Relaxed surfaces of Bi3Ba20Sc8O28 (Pmmm)

Miller indices refer to the conventional cell with roughly a = 16.6 Å, b = 4.1 Å, c = 17.6 Å. A slab's termination, or an adsorbate's site, needn't be the most stable one. Unless it was free, the lattice is the bulk crystal's, which may come from another functional.

A (001) slab with Ba2O2 beyond the crystal's formula (Ba42Bi6O58Sc16, net moment 1.6 μB), relaxed in r2SCAN:
122
Lattice="4.1224 0 0 0 33.3426 0 0 0 33.4764" pbc="T T F"
Ba 0 0.284 7.62
Ba 0 15.906 7.798
Ba 0 4.32 7.924
O 2.061 2.785 8.043
Ba 0 12.088 8.048
O 2.061 32.348 7.976
Ba 0 8.225 8.108
O 2.061 14.452 8.09
O 2.061 6.64 8.255
O 2.061 10.52 8.28
Ba 2.061 31.2 10.054
O 0 0.171 10.249
O 0 16.581 10.23
O 0 28.977 10.277
Ba 2.061 2.121 10.477
O 0 4.252 10.5
O 0 20.809 10.483
O 0 24.908 10.505
O 0 12.433 10.571
Ba 2.061 18.967 10.558
Ba 2.061 27.068 10.59
O 0 8.333 10.675
Ba 2.061 14.421 10.717
Ba 2.061 23.029 10.695
Ba 2.061 6.249 10.817
Ba 2.061 10.298 10.889
Sc 0 16.663 12.203
Sc 0 29.171 12.189
Sc 0 33.318 12.161
Sc 0 20.861 12.422
Sc 0 4.12 12.464
Sc 0 25.024 12.456
O 0 31.256 12.492
Sc 0 12.454 12.562
O 2.061 16.664 12.623
O 0 18.701 12.623
O 2.061 29.122 12.607
O 0 2.03 12.728
Sc 0 8.273 12.676
O 0 14.612 12.739
O 0 27.096 12.667
O 2.061 33.326 12.674
O 2.061 4.098 12.847
O 2.061 20.776 12.751
O 0 22.896 12.758
O 2.061 24.982 12.775
O 0 6.191 12.91
O 0 10.415 12.93
O 2.061 12.529 12.903
O 2.061 8.301 13.001
Ba 2.061 31.199 14.126
Ba 2.061 1.987 14.35
Ba 2.061 18.715 14.358
Ba 2.061 27.189 14.449
Ba 2.061 14.648 14.452
Ba 2.061 22.898 14.546
Ba 2.061 6.105 14.677
Ba 2.061 10.434 14.715
Bi 0 20.498 16.688
Bi 0 25.082 16.65
Bi 0 29.67 16.663
Bi 0 3.673 16.814
Bi 0 8.26 16.826
Bi 0 12.845 16.788
Ba 2.061 22.909 18.762
Ba 2.061 27.238 18.8
Ba 2.061 10.444 18.931
Ba 2.061 6.153 19.027
Ba 2.061 18.695 19.024
Ba 2.061 14.628 19.118
Ba 2.061 31.355 19.127
Ba 2.061 2.144 19.351
O 0 22.928 20.547
O 2.061 25.042 20.476
O 2.061 20.814 20.573
O 0 27.151 20.566
O 2.061 29.244 20.63
O 2.061 8.361 20.701
O 0 10.447 20.718
O 2.061 12.567 20.726
O 0 18.731 20.737
O 0 31.312 20.749
O 2.061 0.016 20.802
O 0 6.247 20.809
Sc 0 25.07 20.801
O 2.061 4.221 20.869
O 0 14.642 20.853
O 2.061 16.678 20.854
Sc 0 20.889 20.915
O 0 2.087 20.985
Sc 0 8.318 21.021
Sc 0 29.222 21.012
Sc 0 12.482 21.055
Sc 0 0.024 21.316
Sc 0 4.171 21.288
Sc 0 16.679 21.274
Ba 2.061 23.045 22.587
Ba 2.061 27.093 22.66
Ba 2.061 10.313 22.782
Ba 2.061 18.921 22.76
O 0 25.009 22.801
Ba 2.061 6.275 22.887
Ba 2.061 14.376 22.918
O 0 20.909 22.905
O 0 8.435 22.971
O 0 12.533 22.993
O 0 29.091 22.976
Ba 2.061 31.222 22.999
O 0 4.366 23.199
O 0 16.761 23.247
O 0 33.172 23.227
Ba 2.061 2.142 23.422
O 2.061 22.823 25.196
O 2.061 26.703 25.222
O 2.061 18.89 25.386
Ba 0 21.255 25.428
Ba 0 25.118 25.369
O 2.061 30.558 25.433
O 2.061 0.995 25.501
Ba 0 29.023 25.552
Ba 0 17.436 25.679
Ba 0 33.059 25.856

A (001) slab with Ba16Bi3Sc8O24 beyond the crystal's formula (Ba36Bi6O52Sc16, net moment 1.3 μB), relaxed in r2SCAN:
110
Lattice="4.1224 0 0 0 16.6713 0 0 0 46.0279" pbc="T T F"
O 0 0 7.854
O 0 4.136 7.943
O 0 12.535 7.943
O 0 8.336 8.019
Ba 2.061 2.137 8.09
Ba 2.061 14.534 8.09
Ba 2.061 6.296 8.219
Ba 2.061 10.375 8.219
Sc 0 0 9.773
Sc 0 4.163 9.883
Sc 0 12.508 9.883
Sc 0 8.336 9.972
O 2.061 0 10.189
O 0 2.06 10.171
O 2.061 4.128 10.222
O 0 6.233 10.206
O 0 10.439 10.206
O 2.061 12.543 10.222
O 0 14.611 10.171
O 2.061 8.336 10.281
Ba 2.061 2.075 11.891
Ba 2.061 14.596 11.891
Ba 2.061 6.204 12.052
Ba 2.061 10.467 12.052
Bi 0 3.899 14.171
Bi 0 8.336 14.181
Bi 0 12.772 14.171
Ba 2.061 6.216 16.322
Ba 2.061 10.455 16.322
Ba 2.061 2.088 16.44
Ba 2.061 14.584 16.44
O 2.061 0 18.106
O 0 2.066 18.149
O 2.061 4.138 18.115
O 0 6.237 18.148
O 2.061 8.336 18.092
O 0 10.434 18.148
O 2.061 12.533 18.115
O 0 14.606 18.149
Sc 0 4.169 18.444
Sc 0 8.336 18.399
Sc 0 12.503 18.444
Sc 0 0 18.506
Ba 2.061 6.28 20.198
Ba 2.061 10.392 20.198
Ba 2.061 2.119 20.285
Ba 2.061 14.552 20.285
O 0 4.152 20.418
O 0 8.336 20.39
O 0 12.519 20.418
O 0 0 20.453
Ba 0 0 23.014
O 2.061 2.095 23.014
Ba 0 4.24 23.014
O 2.061 6.262 23.014
Ba 0 8.336 23.014
O 2.061 10.41 23.014
Ba 0 12.431 23.014
O 2.061 14.577 23.014
O 0 0 25.574
O 0 4.152 25.61
O 0 8.336 25.638
O 0 12.519 25.61
Ba 2.061 2.119 25.743
Ba 2.061 14.552 25.743
Ba 2.061 6.28 25.83
Ba 2.061 10.392 25.83
Sc 0 0 27.522
Sc 0 4.169 27.584
Sc 0 8.336 27.629
Sc 0 12.503 27.584
O 2.061 0 27.921
O 0 2.066 27.879
O 2.061 4.138 27.913
O 0 6.237 27.88
O 2.061 8.336 27.936
O 0 10.434 27.88
O 2.061 12.533 27.913
O 0 14.606 27.879
Ba 2.061 2.088 29.587
Ba 2.061 14.584 29.587
Ba 2.061 6.216 29.706
Ba 2.061 10.455 29.706
Bi 0 8.336 31.847
Bi 0 3.899 31.857
Bi 0 12.772 31.857
Ba 2.061 6.204 33.976
Ba 2.061 10.467 33.976
Ba 2.061 2.075 34.137
Ba 2.061 14.596 34.137
O 2.061 8.336 35.747
O 2.061 0 35.838
O 2.061 4.128 35.806
O 0 6.233 35.822
O 0 10.439 35.822
O 2.061 12.543 35.806
O 0 2.06 35.857
O 0 14.611 35.857
Sc 0 4.163 36.145
Sc 0 8.336 36.056
Sc 0 12.508 36.145
Sc 0 0 36.255
Ba 2.061 6.296 37.809
Ba 2.061 10.375 37.809
Ba 2.061 2.137 37.938
Ba 2.061 14.534 37.938
O 0 8.336 38.009
O 0 4.136 38.085
O 0 12.535 38.085
O 0 0 38.174

A (001) slab with Ba4Bi3 beyond the crystal's formula (Ba24Bi6O28Sc8, net moment 0.3 μB), relaxed in r2SCAN:
66
Lattice="4.1224 0 0 0 16.6713 0 0 0 37.7636" pbc="T T F"
Ba 2.061 5.954 8.318
Ba 2.061 10.718 8.318
Bi 0 8.336 9.883
Bi 0 3.818 10.072
Bi 0 12.853 10.072
Ba 2.061 6.249 12.21
Ba 2.061 10.423 12.21
Ba 2.061 2.117 12.292
Ba 2.061 14.554 12.292
O 2.061 0 13.924
O 0 2.063 14.025
O 2.061 4.144 13.987
O 0 6.247 14.015
O 2.061 8.336 13.979
O 0 10.424 14.015
O 2.061 12.527 13.987
O 0 14.608 14.025
Sc 0 4.174 14.295
Sc 0 8.336 14.301
Sc 0 12.497 14.295
Sc 0 0 14.369
Ba 2.061 2.127 16.136
Ba 2.061 6.261 16.087
Ba 2.061 10.41 16.087
Ba 2.061 14.544 16.136
O 0 0 16.315
O 0 4.159 16.279
O 0 8.336 16.279
O 0 12.512 16.279
Ba 0 0 18.882
O 2.061 2.1 18.882
Ba 0 4.211 18.882
O 2.061 6.252 18.882
Ba 0 8.336 18.882
O 2.061 10.419 18.882
Ba 0 12.46 18.882
O 2.061 14.571 18.882
O 0 0 21.449
O 0 4.159 21.484
O 0 8.336 21.484
O 0 12.512 21.484
Ba 2.061 2.127 21.627
Ba 2.061 14.544 21.627
Ba 2.061 6.261 21.676
Ba 2.061 10.41 21.676
Sc 0 0 23.395
Sc 0 4.174 23.469
Sc 0 8.336 23.463
Sc 0 12.497 23.469
O 0 2.063 23.738
O 0 6.247 23.749
O 0 10.424 23.749
O 0 14.608 23.738
O 2.061 0 23.84
O 2.061 4.144 23.777
O 2.061 8.336 23.784
O 2.061 12.527 23.777
Ba 2.061 2.117 25.471
Ba 2.061 14.554 25.471
Ba 2.061 6.249 25.554
Ba 2.061 10.423 25.554
Bi 0 3.818 27.692
Bi 0 12.853 27.692
Bi 0 8.336 27.88
Ba 2.061 5.954 29.446
Ba 2.061 10.718 29.446
